Relaxed structures from a DFT study of H on N's site at the perfect basal screw dislocation in GaN (P63mc)

They can include metastable forms and reference structures, such as a clean host or a free molecule. Learned potentials proposed many of the starting structures, and made any amorphous part.

The defect in the dipole's cell (Ga288HN287), relaxed in r2SCAN:
576
Lattice="16.6421 -15.5336 1.5917 16.5744 15.5336 -1.592 0 0 12.7345" pbc="T T T"
N 23.266 7.463 -0.736
Ga 10.369 8.064 -0.585
Ga 21.43 8.109 -0.553
N 21.416 4.917 -0.486
N 12.211 7.44 -0.452
N 21.435 10.058 -0.508
Ga 12.219 5.493 -0.414
Ga 17.732 5.521 -0.365
N 17.736 7.468 -0.428
Ga 15.894 8.1 -0.398
N 15.899 10.047 -0.375
Ga 12.207 10.671 -0.432
Ga 17.735 10.692 -0.388
N 15.901 4.869 -0.335
N 17.733 12.64 -0.3
N 12.205 2.259 -0.202
N 17.722 2.281 -0.213
Ga 15.887 2.92 -0.188
Ga 15.894 13.275 -0.25
Ga 17.756 0.334 0.047
N 15.932 -0.314 0.097
Ga 12.241 0.316 0.159
N 3.862 2.28 0.229
Ga 29.742 2.914 0.248
N 17.771 -2.896 0.302
Ga 15.931 -2.266 0.276
N 12.247 -2.914 0.372
Ga 21.477 -2.295 0.389
N 10.433 -0.322 0.364
N 26.026 2.266 0.397
Ga 10.414 -2.265 0.518
N 10.404 -5.489 0.637
Ga 7.609 2.902 0.575
N 7.611 4.849 0.633
Ga 26.054 5.506 0.605
Ga 23.292 -4.949 0.694
N 23.254 -3.036 0.702
Ga 24.228 2.92 0.839
Ga 24.203 8.101 0.84
Ga 6.7 -4.836 0.918
N 24.213 4.869 0.87
N 27.018 -5.524 1.018
N 6.69 -2.884 0.957
Ga 9.443 5.478 0.983
N 9.432 7.427 0.988
Ga 20.494 5.534 1.122
N 20.498 7.477 1.053
Ga 13.133 8.088 1.146
Ga 20.502 10.692 1.103
Ga 4.854 -2.263 1.179
Ga 27.004 -2.257 1.2
N 9.393 2.245 1.241
N 20.475 2.283 1.24
N 13.145 4.856 1.198
N 18.662 4.881 1.225
Ga 14.977 5.507 1.246
N 14.975 7.455 1.193
Ga 18.657 8.109 1.157
N 13.139 10.035 1.159
N 18.663 10.055 1.19
Ga 14.972 10.683 1.221
N 28.842 -2.915 1.293
Ga 6.645 0.354 1.328
N 14.973 12.631 1.325
Ga 18.658 13.277 1.298
N 4.841 -0.314 1.408
N 14.966 2.271 1.418
Ga 13.132 2.911 1.379
Ga 18.646 2.93 1.352
N 26.994 -0.326 1.533
N 32.545 -0.312 1.523
Ga 1.152 0.336 1.519
Ga 20.546 0.347 1.621
Ga 28.818 0.319 1.57
N 18.714 -0.305 1.657
Ga 14.996 0.324 1.669
N 15.005 -13.254 1.767
Ga 18.68 -12.608 1.779
H 23.646 -0.965 1.829
N 13.177 -0.322 1.763
N 28.812 2.275 1.834
N 18.695 -10.658 1.931
Ga 15.011 -10.026 1.938
N 15.01 -2.906 1.884
Ga 13.171 -2.271 1.936
Ga 18.704 -2.26 1.881
Ga 9.446 0.318 1.948
Ga 4.796 2.928 1.86
N 13.175 -10.667 2.002
Ga 20.531 -10.025 2.019
N 15.007 -8.075 1.997
Ga 18.695 -7.433 2.018
N 18.701 -5.48 1.997
Ga 15.009 -4.856 1.983
N 20.544 -2.882 2.007
N 6.591 2.244 2.042
Ga 26.984 2.916 1.993
N 20.529 -8.079 2.117
Ga 13.166 -7.443 2.059
N 13.171 -5.493 2.064
Ga 20.543 -4.847 2.08
N 9.463 -8.074 2.217
Ga 9.473 -4.849 2.242
N 9.463 -2.899 2.151
N 26.987 4.873 2.164
Ga 6.662 5.486 2.217
Ga 24.238 -7.466 2.344
N 24.238 -5.51 2.339
Ga 24.176 -2.464 2.336
N 23.268 7.461 2.447
N 7.633 -5.48 2.485
Ga 7.641 -2.25 2.538
N 23.242 2.252 2.451
Ga 23.275 5.51 2.483
Ga 26.081 -4.878 2.591
N 10.388 4.844 2.611
Ga 10.369 8.07 2.592
Ga 21.433 8.109 2.628
N 26.031 -2.911 2.729
N 21.434 4.882 2.698
N 12.21 7.443 2.729
N 21.436 10.057 2.675
Ga 12.209 10.674 2.747
N 3.921 -2.892 2.77
N 7.693 -0.309 2.761
Ga 10.376 2.902 2.831
Ga 21.433 2.928 2.776
N 15.901 4.869 2.846
Ga 12.218 5.495 2.768
Ga 17.733 5.519 2.813
N 17.736 7.466 2.753
Ga 15.895 8.099 2.784
N 15.9 10.046 2.806
Ga 17.736 10.691 2.793
Ga 29.775 -2.261 2.904
N 17.735 12.639 2.882
Ga 15.896 13.275 2.93
Ga 23.514 0.305 2.969
N 12.204 2.26 2.98
N 17.72 2.28 2.963
Ga 15.886 2.921 2.991
N 2.083 -0.309 3.081
N 29.798 -0.316 3.111
Ga 3.904 0.346 3.05
Ga 31.615 0.332 3.132
Ga 17.751 0.334 3.21
Ga 25.969 0.37 3.243
N 15.929 -0.315 3.272
N 21.574 -0.279 3.254
Ga 12.239 0.316 3.34
N 17.76 -13.252 3.35
Ga 15.927 -12.611 3.369
N 3.862 2.28 3.412
Ga 29.742 2.921 3.431
N 15.936 -10.66 3.518
Ga 17.771 -10.019 3.527
N 17.773 -2.897 3.48
Ga 15.933 -2.266 3.456
N 10.432 -0.322 3.546
N 21.463 -10.657 3.612
Ga 12.248 -10.026 3.613
N 17.77 -8.068 3.602
Ga 15.93 -7.438 3.588
N 15.935 -5.487 3.578
Ga 17.773 -4.849 3.575
N 12.246 -2.915 3.554
Ga 21.495 -2.241 3.603
N 26.059 2.351 3.619
N 12.239 -8.074 3.658
Ga 21.463 -7.445 3.72
N 21.467 -5.492 3.694
Ga 12.243 -4.862 3.66
Ga 10.413 -2.265 3.701
Ga 10.397 -7.443 3.798
N 10.403 -5.491 3.821
Ga 7.609 2.903 3.758
N 7.612 4.85 3.816
Ga 26.054 5.494 3.794
N 23.299 -8.095 3.912
Ga 23.305 -4.875 3.927
N 23.296 -2.911 3.978
Ga 24.229 2.916 3.996
Ga 24.203 8.098 4.024
Ga 6.7 -4.837 4.102
N 6.69 -2.884 4.14
N 24.205 4.865 4.057
N 27.018 -5.515 4.184
Ga 9.444 5.482 4.165
N 9.435 7.431 4.17
N 20.499 7.475 4.23
Ga 20.495 5.53 4.288
Ga 13.134 8.087 4.328
Ga 18.658 8.107 4.337
N 13.14 10.033 4.338
Ga 20.502 10.691 4.286
Ga 4.854 -2.263 4.362
Ga 27.014 -2.243 4.386
N 9.393 2.245 4.424
N 20.47 2.296 4.417
N 13.145 4.856 4.379
N 18.659 4.884 4.406
Ga 14.977 5.507 4.427
N 14.976 7.455 4.375
N 18.663 10.054 4.373
Ga 14.974 10.682 4.402
N 28.849 -2.915 4.462
Ga 6.645 0.355 4.511
Ga 18.638 2.937 4.524
N 14.978 12.629 4.505
Ga 18.658 13.276 4.481
N 4.841 -0.314 4.591
N 14.966 2.271 4.598
Ga 13.131 2.91 4.561
N 27.088 -0.313 4.671
N 32.548 -0.31 4.7
Ga 1.155 0.337 4.7
Ga 28.877 0.331 4.727
Ga 20.494 0.36 4.732
N 18.688 -0.309 4.815
Ga 14.995 0.323 4.846
N 15.005 -13.251 4.949
N 13.175 -0.322 4.944
Ga 18.681 -12.606 4.961
N 28.829 2.283 5.025
Ga 4.795 2.929 5.042
N 18.696 -10.655 5.113
Ga 15.011 -10.025 5.121
N 15.009 -2.906 5.064
Ga 13.171 -2.271 5.118
Ga 18.7 -2.263 5.062
Ga 9.445 0.318 5.131
N 13.174 -10.661 5.186
Ga 20.533 -10.019 5.201
N 15.007 -8.073 5.18
Ga 13.167 -7.442 5.242
Ga 18.695 -7.433 5.2
N 13.171 -5.492 5.247
N 18.7 -5.481 5.179
Ga 15.009 -4.856 5.166
N 20.537 -2.886 5.188
N 6.591 2.244 5.224
Ga 26.999 2.93 5.199
N 20.532 -8.071 5.297
Ga 20.54 -4.846 5.264
N 9.463 -2.9 5.334
N 9.463 -8.082 5.403
Ga 9.472 -4.849 5.425
N 26.989 4.88 5.368
Ga 6.663 5.487 5.399
Ga 24.24 -7.458 5.529
N 24.251 -5.505 5.53
Ga 24.303 -2.317 5.635
N 23.267 7.46 5.633
N 7.633 -5.482 5.669
Ga 7.641 -2.25 5.722
N 24.512 -0.469 5.728
N 23.189 2.344 5.681
Ga 23.272 5.509 5.668
Ga 26.104 -4.89 5.781
N 10.388 4.844 5.793
Ga 10.373 8.061 5.781
Ga 21.43 8.107 5.809
N 26.123 -2.966 5.93
N 7.692 -0.309 5.944
N 21.416 4.916 5.885
N 12.216 7.438 5.913
N 17.736 7.468 5.936
N 21.435 10.056 5.858
Ga 12.219 10.663 5.933
N 3.921 -2.893 5.953
Ga 10.376 2.902 6.013
Ga 21.369 2.988 5.969
N 15.9 4.869 6.029
Ga 12.22 5.492 5.952
Ga 17.731 5.522 5.994
Ga 15.894 8.099 5.967
N 15.9 10.046 5.989
Ga 17.736 10.691 5.976
Ga 29.781 -2.265 6.083
Ga 23.065 0.487 6.058
N 17.719 2.282 6.142
N 17.736 12.639 6.065
Ga 15.897 13.273 6.114
Ga 3.905 0.345 6.234
N 12.204 2.26 6.163
Ga 15.883 2.921 6.172
N 2.083 -0.309 6.264
N 29.816 -0.319 6.29
Ga 26.118 0.288 6.332
Ga 31.628 0.33 6.316
N 21.394 -0.302 6.41
Ga 17.741 0.335 6.383
N 17.762 -13.251 6.533
N 15.922 -0.315 6.451
Ga 12.239 0.316 6.522
Ga 15.929 -12.61 6.551
Ga 15.929 -2.266 6.638
N 3.863 2.279 6.595
Ga 29.755 2.921 6.617
N 15.936 -10.66 6.701
Ga 17.772 -10.019 6.71
N 12.245 -2.915 6.737
N 17.768 -2.898 6.66
N 10.431 -0.323 6.729
N 21.463 -10.655 6.793
Ga 12.251 -10.023 6.801
N 12.239 -8.072 6.842
N 17.771 -8.069 6.785
Ga 15.93 -7.438 6.771
N 15.934 -5.487 6.761
Ga 12.243 -4.862 6.843
Ga 17.772 -4.85 6.757
Ga 21.491 -2.272 6.783
N 26.02 2.254 6.781
Ga 21.465 -7.443 6.903
N 21.469 -5.491 6.875
Ga 10.413 -2.265 6.884
Ga 7.609 2.9 6.94
Ga 10.397 -7.443 6.981
N 10.403 -5.49 7.005
N 7.613 4.846 6.997
Ga 26.053 5.51 6.983
N 23.301 -8.096 7.093
Ga 23.312 -4.865 7.108
N 23.293 -2.921 7.17
Ga 24.227 2.925 7.207
N 24.21 4.87 7.245
Ga 24.201 8.102 7.208
Ga 6.699 -4.837 7.285
N 6.689 -2.884 7.324
Ga 9.444 5.477 7.349
N 27.031 -5.532 7.379
N 9.435 7.424 7.356
N 20.494 7.487 7.417
Ga 4.853 -2.263 7.546
Ga 20.483 5.548 7.48
Ga 13.136 8.083 7.513
Ga 18.653 8.113 7.522
N 13.145 10.028 7.527
Ga 20.501 10.691 7.47
Ga 27.046 -2.281 7.575
N 9.394 2.244 7.607
N 20.451 2.304 7.609
N 13.146 4.854 7.563
N 18.652 4.889 7.591
Ga 14.977 5.506 7.611
N 14.978 7.454 7.559
N 18.66 10.058 7.558
Ga 14.977 10.681 7.588
N 28.88 -2.928 7.653
Ga 6.644 0.353 7.696
Ga 13.131 2.909 7.745
Ga 18.619 2.944 7.712
N 14.985 12.627 7.693
Ga 18.656 13.276 7.666
N 4.84 -0.314 7.775
N 14.966 2.271 7.782
N 27.115 -0.344 7.851
N 32.552 -0.312 7.888
Ga 1.158 0.336 7.885
Ga 28.896 0.32 7.909
Ga 20.43 0.369 7.937
N 18.646 -0.312 8.006
Ga 14.992 0.323 8.029
N 15.015 -13.253 8.134
Ga 18.682 -12.606 8.145
N 13.173 -0.322 8.127
N 15.007 -2.907 8.247
Ga 18.689 -2.267 8.245
N 28.824 2.275 8.201
Ga 4.794 2.926 8.225
N 18.696 -10.656 8.296
Ga 15.014 -10.024 8.306
Ga 15.007 -4.857 8.349
Ga 13.169 -2.271 8.301
Ga 9.447 0.317 8.315
N 13.179 -10.662 8.371
Ga 20.533 -10.02 8.383
N 15.007 -8.073 8.364
Ga 13.166 -7.442 8.428
Ga 18.695 -7.435 8.383
N 13.17 -5.493 8.431
N 18.697 -5.483 8.361
Ga 20.539 -4.85 8.445
N 20.527 -2.89 8.369
N 6.591 2.243 8.408
Ga 26.984 2.899 8.362
N 20.532 -8.072 8.478
N 9.464 -2.899 8.518
N 26.985 4.856 8.54
N 9.462 -8.073 8.59
Ga 9.472 -4.848 8.608
Ga 6.661 5.479 8.58
Ga 24.241 -7.461 8.711
N 24.254 -5.511 8.71
Ga 24.3 -2.296 8.799
N 23.265 7.463 8.816
N 7.633 -5.48 8.853
Ga 7.641 -2.25 8.906
N 24.51 -0.44 8.884
N 23.177 2.346 8.864
Ga 23.269 5.513 8.854
Ga 26.103 -4.894 8.964
N 10.39 4.84 8.977
Ga 10.375 8.059 8.964
Ga 21.429 8.112 8.996
N 21.435 10.059 9.043
N 26.118 -2.967 9.113
N 3.92 -2.892 9.137
N 7.694 -0.31 9.128
N 21.413 4.921 9.068
Ga 12.221 5.491 9.136
N 12.217 7.436 9.098
N 17.734 7.471 9.122
Ga 12.218 10.663 9.117
Ga 10.378 2.899 9.198
Ga 21.36 2.993 9.157
N 15.897 4.87 9.214
Ga 17.727 5.525 9.182
Ga 15.892 8.1 9.153
N 15.898 10.047 9.177
Ga 17.734 10.693 9.162
Ga 29.789 -2.269 9.273
Ga 23.056 0.487 9.252
N 12.207 2.259 9.349
N 17.712 2.283 9.331
N 17.733 12.64 9.252
Ga 15.893 13.274 9.303
Ga 3.903 0.344 9.42
Ga 15.878 2.922 9.359
N 2.081 -0.31 9.452
N 29.82 -0.322 9.481
Ga 26.124 0.287 9.488
Ga 31.63 0.33 9.503
N 15.909 -0.317 9.639
N 21.379 -0.301 9.58
Ga 17.721 0.336 9.578
N 17.765 -13.252 9.717
Ga 15.933 -12.611 9.737
Ga 12.243 0.315 9.709
N 17.761 -2.901 9.844
Ga 15.923 -2.267 9.823
N 3.863 2.279 9.78
Ga 29.75 2.919 9.796
N 15.938 -10.66 9.886
Ga 17.773 -10.021 9.894
N 15.93 -5.488 9.944
Ga 17.768 -4.853 9.94
N 12.247 -2.913 9.922
N 10.434 -0.322 9.914
N 21.461 -10.66 9.975
Ga 12.248 -10.031 9.982
N 12.237 -8.078 10.026
N 17.769 -8.07 9.967
Ga 15.929 -7.439 9.955
Ga 12.244 -4.86 10.028
Ga 21.485 -2.276 9.958
N 26.018 2.252 9.957
Ga 21.465 -7.447 10.084
N 21.47 -5.494 10.056
Ga 10.414 -2.265 10.068
Ga 7.609 2.9 10.125
Ga 10.398 -7.438 10.166
N 10.404 -5.488 10.189
N 7.612 4.848 10.183
Ga 26.054 5.503 10.159
N 23.298 -8.107 10.271
Ga 23.314 -4.863 10.28
N 23.294 -2.912 10.337
Ga 24.225 2.923 10.389
N 24.21 4.868 10.425
Ga 24.202 8.102 10.391
Ga 6.7 -4.835 10.469
N 6.69 -2.883 10.508
Ga 9.447 5.473 10.534
N 9.439 7.42 10.54
N 27.032 -5.534 10.564
N 20.494 7.488 10.602
Ga 4.853 -2.263 10.73
N 13.146 4.855 10.749
Ga 20.483 5.55 10.667
N 14.976 7.455 10.745
Ga 13.134 8.085 10.699
Ga 18.653 8.113 10.708
N 13.139 10.032 10.715
N 18.661 10.058 10.742
Ga 20.502 10.692 10.655
N 28.874 -2.926 10.837
Ga 27.039 -2.282 10.754
N 9.395 2.244 10.792
N 20.45 2.3 10.794
N 18.653 4.889 10.775
Ga 14.977 5.507 10.798
Ga 14.971 10.683 10.774
Ga 6.645 0.354 10.879
Ga 13.133 2.909 10.931
Ga 18.62 2.943 10.9
N 14.971 12.631 10.881
Ga 18.657 13.276 10.851
N 4.841 -0.314 10.959
N 27.102 -0.341 11.029
N 14.968 2.271 10.971
N 32.541 -0.312 11.082
Ga 1.15 0.334 11.073
Ga 28.887 0.32 11.092
Ga 20.425 0.363 11.126
N 18.642 -0.315 11.188
Ga 14.998 0.324 11.224
N 15.012 -13.253 11.316
Ga 18.681 -12.608 11.33
N 13.178 -0.322 11.316
N 15.009 -2.906 11.436
Ga 18.684 -2.269 11.425
N 28.821 2.275 11.38
Ga 4.795 2.928 11.41
N 18.694 -10.658 11.481
Ga 15.013 -10.026 11.489
N 15.008 -8.074 11.548
N 18.691 -5.486 11.544
Ga 15.008 -4.856 11.535
N 20.517 -2.901 11.54
Ga 13.171 -2.27 11.487
Ga 9.447 0.318 11.499
Ga 26.985 2.907 11.537
N 13.177 -10.665 11.553
Ga 20.531 -10.025 11.565
Ga 13.166 -7.444 11.61
Ga 18.691 -7.438 11.566
N 13.171 -5.494 11.615
Ga 20.531 -4.861 11.622
N 6.591 2.244 11.592
N 20.528 -8.08 11.657
N 9.464 -2.898 11.702
N 26.986 4.861 11.718
N 9.463 -8.077 11.77
Ga 9.473 -4.847 11.793
Ga 6.662 5.483 11.766
Ga 24.244 -7.483 11.882
N 24.26 -5.541 11.87
N 7.634 -5.48 12.036
Ga 24.291 -2.315 11.968
N 23.183 2.343 12.035
Ga 23.272 5.512 12.036
Ga 26.098 -4.897 12.143
Ga 7.641 -2.25 12.089
N 24.504 -0.461 12.166
N 10.389 4.841 12.163
N 26.109 -2.97 12.291
N 3.92 -2.892 12.322
N 7.693 -0.309 12.312
Ga 21.367 2.989 12.34
Ga 23.043 0.492 12.433
Ga 10.377 2.9 12.383
Ga 29.771 -2.266 12.463
N 2.083 -0.309 12.635
Ga 3.903 0.345 12.602
N 21.382 -0.322 12.744
N 29.78 -0.318 12.685
Ga 26.129 0.308 12.664
Ga 31.605 0.328 12.696
N 17.761 -13.253 12.902
Ga 15.928 -12.613 12.922
N 15.936 -10.662 13.07
Ga 17.772 -10.021 13.078
Ga 15.93 -7.439 13.139
N 15.934 -5.487 13.13
Ga 17.773 -4.85 13.128
N 21.461 -10.656 13.161
Ga 12.249 -10.031 13.165
N 12.238 -8.078 13.209
N 17.771 -8.07 13.154
N 21.442 -5.52 13.238
Ga 12.244 -4.861 13.211
Ga 21.452 -7.465 13.268
Ga 10.399 -7.44 13.348
N 23.298 -8.098 13.458
